Relaxed structures from a DFT study of AlH(CH3)F adsorbed on Al/Rh-terminated RhAl(110)

They can include metastable forms and reference structures, such as a clean host or a free molecule. Learned potentials proposed many of the starting structures, and made any amorphous part.

A slab (Al33CFH4Rh32), relaxed in rev-vdW-DF2 with the first 32 atoms held:
71
Lattice="10.3569 0 0 -3.4523 9.7646 0 0 0 25" pbc="T T F"
Rh 0.863 1.221 6
Al 3.452 1.221 6
Rh 6.042 1.221 6
Al 8.631 1.221 6
Al 0 3.662 6
Rh 2.589 3.662 6
Al 5.178 3.662 6
Rh 7.768 3.662 6
Rh -0.863 6.103 6
Al 1.726 6.103 6
Rh 4.315 6.103 6
Al 6.905 6.103 6
Al -1.726 8.544 6
Rh 0.863 8.544 6
Al 3.452 8.544 6
Rh 6.042 8.544 6
Al 0 0 8.114
Rh 2.589 0 8.114
Al 5.178 0 8.114
Rh 7.768 0 8.114
Rh -0.863 2.441 8.114
Al 1.726 2.441 8.114
Rh 4.315 2.441 8.114
Al 6.905 2.441 8.114
Al -1.726 4.882 8.114
Rh 0.863 4.882 8.114
Al 3.452 4.882 8.114
Rh 6.042 4.882 8.114
Rh -2.589 7.324 8.114
Al 0 7.324 8.114
Rh 2.589 7.324 8.114
Al 5.179 7.324 8.114
Rh 0.868 1.216 10.181
Rh 6.033 1.226 10.185
Al 8.625 1.221 10.232
Al 5.172 3.649 10.249
Al -0.003 3.661 10.243
Rh 2.599 3.655 10.179
Rh 7.745 3.691 10.222
Rh -0.869 6.102 10.201
Al 1.728 6.107 10.232
Rh 4.344 6.083 10.197
Al -1.721 8.55 10.236
Rh 0.857 8.548 10.186
Al 3.448 8.544 10.241
Rh 6.044 8.549 10.176
Al 3.447 1.214 10.255
Al 6.915 6.109 10.269
Rh 7.753 0.014 12.242
Rh 9.494 2.409 12.225
Rh 0.895 4.882 12.226
Rh 2.575 7.322 12.237
Rh 4.309 2.439 12.258
Rh 7.739 7.311 12.295
Rh -0.886 9.74 12.26
Al 1.714 2.428 12.412
Al 6.914 2.444 12.417
Al 3.445 4.901 12.435
Rh 6.001 4.881 12.397
Al 5.143 7.37 12.384
Al 1.714 9.749 12.433
Al -0.022 7.312 12.465
Al 6.891 9.735 12.481
Al -1.625 4.831 12.615
H 5.853 4.576 14.008
Al 7.074 6.118 14.402
F 8.518 4.995 14.507
H 5.536 7.236 16.116
C 6.504 6.713 16.168
H 7.236 7.409 16.605
H 6.393 5.86 16.856

A slab (Al33CFH4Rh32), relaxed in rev-vdW-DF2 with the first 32 atoms held:
71
Lattice="10.3569 0 0 -3.4523 9.7646 0 0 0 25" pbc="T T F"
Rh 0.863 1.221 6
Al 3.452 1.221 6
Rh 6.042 1.221 6
Al 8.631 1.221 6
Al 0 3.662 6
Rh 2.589 3.662 6
Al 5.178 3.662 6
Rh 7.768 3.662 6
Rh -0.863 6.103 6
Al 1.726 6.103 6
Rh 4.315 6.103 6
Al 6.905 6.103 6
Al -1.726 8.544 6
Rh 0.863 8.544 6
Al 3.452 8.544 6
Rh 6.042 8.544 6
Al 0 0 8.114
Rh 2.589 0 8.114
Al 5.178 0 8.114
Rh 7.768 0 8.114
Rh -0.863 2.441 8.114
Al 1.726 2.441 8.114
Rh 4.315 2.441 8.114
Al 6.905 2.441 8.114
Al -1.726 4.882 8.114
Rh 0.863 4.882 8.114
Al 3.452 4.882 8.114
Rh 6.042 4.882 8.114
Rh -2.589 7.324 8.114
Al 0 7.324 8.114
Rh 2.589 7.324 8.114
Al 5.179 7.324 8.114
Rh 0.892 1.198 10.202
Rh 6.043 1.216 10.194
Al 8.634 1.226 10.232
Al -0.001 3.658 10.241
Rh 2.591 3.663 10.181
Al 5.186 3.666 10.246
Rh 7.764 3.665 10.181
Rh -0.867 6.098 10.185
Al 1.725 6.105 10.237
Rh 4.319 6.102 10.18
Al 3.444 8.544 10.247
Rh 6.044 8.54 10.181
Rh 0.83 8.579 10.229
Al 3.468 1.233 10.255
Al 6.904 6.103 10.252
Al -1.736 8.529 10.258
Rh 7.783 0.006 12.233
Rh -0.859 2.434 12.232
Rh 4.335 2.451 12.242
Rh 0.873 4.867 12.249
Rh 2.591 7.307 12.234
Rh 6.046 4.887 12.258
Rh 7.758 7.321 12.27
Rh 2.608 0.018 12.399
Al 1.711 2.469 12.392
Al 6.923 2.453 12.444
Al 3.462 4.887 12.442
Al 0.005 7.263 12.35
Al 5.169 7.318 12.438
Al 6.884 9.762 12.408
Al 8.631 4.862 12.452
Al 5.268 0.02 12.627
H 2.257 0.772 13.834
Al -0.165 9.041 14.59
F 1.533 9.61 14.58
H -1.815 8.152 16.316
C -0.756 8.448 16.339
H -0.168 7.584 16.681
H -0.636 9.249 17.086
